Relaxed structures: P42/mnm SnO2(110) on Fm-3m NaCl(110)

3 cells of SnO2(110) on 3 of NaCl(110), with [1-10] along [1-1-2]; the film is strained by +1.2% and +0.0% in the plane and +0.1% along its normal. The learned potential PET-MAD placed the film on the substrate, for up to three pairs of terminations. DFT then relaxed up to 6 Å on each side of the interface, with the rest of the substrate held and the rest of the film rigid, and the same atoms of each slab alone.

The interface (30 Cl, 30 Na, 72 O and 36 Sn atoms), relaxed in r2SCAN+rVV10:
168
Lattice="3.9255 5.5514 0 -7.8509 5.5514 0 0 0 53.76" pbc="T T F"
Cl -5.883 5.551 7.234
Cl -1.958 5.551 7.234
Cl 1.968 5.551 7.234
Na -1.967 2.779 7.434
Na 1.958 2.779 7.434
Na -1.967 8.33 7.434
Cl -3.927 2.776 9.247
Cl -0.001 2.776 9.247
Na -7.845 5.554 9.152
Na -3.919 5.554 9.152
Na 0.006 5.554 9.152
Cl -3.927 8.328 9.247
Na -1.966 2.776 11.22
Na 1.959 2.776 11.22
Cl -5.887 5.551 11.173
Cl -1.962 5.551 11.173
Cl 1.964 5.551 11.173
Na -1.966 8.328 11.22
Na 0 0 13.155
Cl -3.925 2.776 13.155
Cl 0 2.776 13.155
Na -3.926 5.551 13.155
Na 0 5.551 13.155
Cl -3.926 8.327 13.155
Na -1.963 2.776 15.117
Na 1.963 2.776 15.117
Cl -5.888 5.551 15.117
Cl -1.963 5.551 15.117
Cl 1.963 5.551 15.117
Na -1.963 8.327 15.117
Na 0 0 17.08
Cl -3.925 2.776 17.08
Cl 0 2.776 17.08
Na -3.926 5.551 17.08
Na 0 5.551 17.08
Cl -3.926 8.327 17.08
Na -1.963 2.776 19.043
Na 1.963 2.776 19.043
Cl -5.888 5.551 19.043
Cl -1.963 5.551 19.043
Cl 1.963 5.551 19.043
Na -1.963 8.327 19.043
Cl -0.048 8.325 20.863
Cl 0.08 2.779 21.06
Na -3.953 5.534 21.061
Na -7.781 5.551 21.061
Na 0.037 5.558 21.102
Cl -3.952 8.318 21.1
Na -2.055 2.782 22.7
Cl -2.006 5.448 22.924
Na -1.92 8.161 22.872
Cl 2.139 5.614 22.971
Na 1.964 2.85 23.112
Cl -5.88 5.57 23.237
Cl 0.02 8.105 24.516
Na -3.716 5.08 25.12
Na -3.161 10.355 25.61
Na 1.823 6.655 25.663
Cl -3.106 7.592 25.846
Cl 1.911 3.928 25.877
O 0.11 1.066 27.084
O -2.377 3.006 27.093
O -5.083 4.864 27.053
O 1.51 5.933 28.234
Sn -3.759 3.888 28.275
O -2.522 5.621 28.294
O -1.032 7.717 28.309
O -3.655 9.613 28.289
Sn -1.117 2.097 28.368
O 0.068 3.813 28.416
Sn 2.134 3.938 28.375
Sn -6.354 5.797 28.36
O -5.168 7.503 28.405
Sn -3.108 7.619 28.356
Sn -0.506 5.762 28.548
O 0.162 1.145 29.707
O -2.466 2.993 29.706
O -5.046 4.829 29.676
O 2.151 3.979 30.43
O -3.076 7.635 30.42
O -0.47 5.801 30.515
Sn 0.178 1.163 31.747
Sn -2.441 3.015 31.741
Sn -5.049 4.863 31.728
O -5.595 6.875 31.737
Sn -4.396 8.567 31.73
O -0.36 3.172 31.75
Sn 0.845 4.859 31.789
O -2.979 5.027 31.758
O 2.032 6.558 31.768
Sn -1.794 6.727 31.787
O -0.59 8.41 31.773
O -3.198 10.258 31.752
O 2.143 3.94 33.051
O -0.474 5.79 33.051
O -3.091 7.641 33.051
O 0.18 1.165 33.803
O -2.437 3.015 33.803
O -5.054 4.866 33.803
Sn -1.127 2.091 35.11
O 0.075 3.787 35.109
Sn -3.744 3.942 35.11
Sn 2.143 3.942 35.11
O -2.543 5.637 35.109
Sn -6.361 5.793 35.11
Sn -0.474 5.793 35.11
O 1.593 5.949 35.111
O -5.159 7.488 35.109
Sn -3.091 7.644 35.11
O -1.024 7.799 35.111
O -3.641 9.65 35.111
O 0.18 1.164 36.416
O -2.437 3.014 36.416
O -5.054 4.865 36.416
O 2.143 3.94 37.168
O -0.474 5.791 37.168
O -3.091 7.641 37.168
Sn 0.18 1.167 38.474
Sn -2.437 3.017 38.474
O -0.37 3.173 38.475
Sn -5.054 4.868 38.474
Sn 0.835 4.867 38.474
O -2.987 5.024 38.475
O 2.037 6.563 38.473
Sn -1.782 6.718 38.474
O -5.604 6.874 38.475
O -0.58 8.413 38.473
Sn -4.399 8.568 38.474
O -3.197 10.264 38.473
O 2.143 3.94 39.78
O -0.474 5.79 39.78
O -3.091 7.641 39.78
O 0.18 1.165 40.532
O -2.437 3.015 40.532
O -5.054 4.866 40.532
Sn -1.129 2.088 41.788
O 0.064 3.778 41.826
Sn -3.746 3.939 41.788
O -2.553 5.629 41.826
Sn -6.363 5.789 41.788
O 1.601 5.951 41.828
O -5.17 7.479 41.826
O -1.016 7.801 41.828
O -3.633 9.652 41.828
Sn 2.141 3.939 41.874
Sn -0.476 5.789 41.874
Sn -3.093 7.64 41.874
O 0.178 1.162 43.105
O -2.439 3.012 43.105
O -5.056 4.863 43.105
O 2.14 3.934 43.92
O -0.477 5.784 43.92
O -3.094 7.635 43.92
Sn 0.176 1.159 45.102
Sn -2.441 3.01 45.102
Sn -5.058 4.86 45.102
O -0.407 3.11 45.362
Sn 0.831 4.86 45.363
O -3.024 4.96 45.362
O 2.067 6.609 45.355
Sn -1.786 6.71 45.363
O -5.641 6.811 45.362
O -0.55 8.459 45.355
Sn -4.403 8.561 45.363
O -3.167 10.309 45.355
O 2.138 3.934 46.529
O -0.479 5.784 46.529
O -3.095 7.635 46.529

The strained slab of P42/mnm SnO2(110) alone (72 O and 36 Sn atoms), relaxed in r2SCAN+rVV10:
108
Lattice="3.9255 5.5514 0 -7.8509 5.5514 0 0 0 33.6" pbc="T T F"
O 0.182 1.165 7.064
O -2.435 3.015 7.064
O -5.052 4.865 7.064
Sn -1.127 2.09 8.228
Sn -3.744 3.94 8.228
Sn -6.36 5.791 8.228
O 1.563 5.893 8.249
O -1.054 7.743 8.249
O -3.671 9.594 8.249
O 0.11 3.837 8.25
O -2.507 5.688 8.25
O -5.124 7.538 8.25
Sn 2.145 3.94 8.493
Sn -0.472 5.791 8.493
Sn -3.089 7.641 8.493
O 0.183 1.165 9.676
O -2.435 3.015 9.676
O -5.052 4.866 9.676
O 2.147 3.942 10.482
O -0.47 5.793 10.482
O -3.087 7.643 10.482
Sn 0.183 1.167 11.715
Sn -2.434 3.018 11.715
Sn -5.051 4.868 11.715
O -0.355 3.182 11.764
Sn 0.838 4.868 11.803
O -2.972 5.032 11.765
O 2.03 6.555 11.766
Sn -1.779 6.718 11.803
O -5.589 6.883 11.764
O -0.587 8.405 11.766
Sn -4.396 8.569 11.803
O -3.204 10.256 11.766
O 2.148 3.943 13.059
O -0.469 5.794 13.059
O -3.086 7.644 13.059
O 0.185 1.169 13.811
O -2.432 3.019 13.811
O -5.049 4.87 13.811
Sn -1.122 2.095 15.117
O 0.079 3.791 15.117
Sn -3.739 3.946 15.117
Sn 2.148 3.946 15.117
O -2.538 5.641 15.117
Sn -6.356 5.796 15.117
Sn -0.469 5.797 15.117
O 1.598 5.953 15.118
O -5.154 7.492 15.117
Sn -3.086 7.647 15.117
O -1.019 7.803 15.118
O -3.636 9.654 15.118
O 0.185 1.168 16.423
O -2.432 3.018 16.423
O -5.049 4.869 16.423
O 2.148 3.944 17.175
O -0.469 5.795 17.175
O -3.086 7.645 17.175
Sn 0.185 1.171 18.482
Sn -2.432 3.021 18.482
O -0.365 3.177 18.482
Sn -5.049 4.872 18.482
Sn 0.84 4.871 18.482
O -2.982 5.027 18.482
O 2.042 6.567 18.481
Sn -1.777 6.722 18.482
O -5.599 6.878 18.482
O -0.575 8.417 18.481
Sn -4.394 8.572 18.482
O -3.192 10.268 18.481
O 2.148 3.943 19.788
O -0.469 5.794 19.788
O -3.086 7.644 19.788
O 0.185 1.169 20.54
O -2.432 3.019 20.54
O -5.049 4.87 20.54
Sn -1.124 2.092 21.796
O 0.069 3.782 21.834
Sn -3.741 3.943 21.796
O -2.548 5.633 21.834
Sn -6.358 5.793 21.796
O 1.606 5.955 21.835
O -5.165 7.483 21.834
O -1.011 7.805 21.835
O -3.628 9.656 21.835
Sn 2.146 3.942 21.881
Sn -0.471 5.793 21.881
Sn -3.088 7.644 21.881
O 0.183 1.166 23.113
O -2.434 3.016 23.113
O -5.051 4.867 23.113
O 2.146 3.938 23.928
O -0.471 5.788 23.928
O -3.088 7.638 23.928
Sn 0.181 1.163 25.11
Sn -2.436 3.014 25.11
Sn -5.053 4.864 25.11
O -0.402 3.114 25.369
Sn 0.836 4.864 25.371
O -3.019 4.964 25.369
O 2.072 6.612 25.363
Sn -1.781 6.714 25.371
O -5.636 6.815 25.369
O -0.545 8.463 25.363
Sn -4.398 8.565 25.371
O -3.162 10.313 25.363
O 2.143 3.938 26.537
O -0.474 5.788 26.537
O -3.091 7.639 26.537
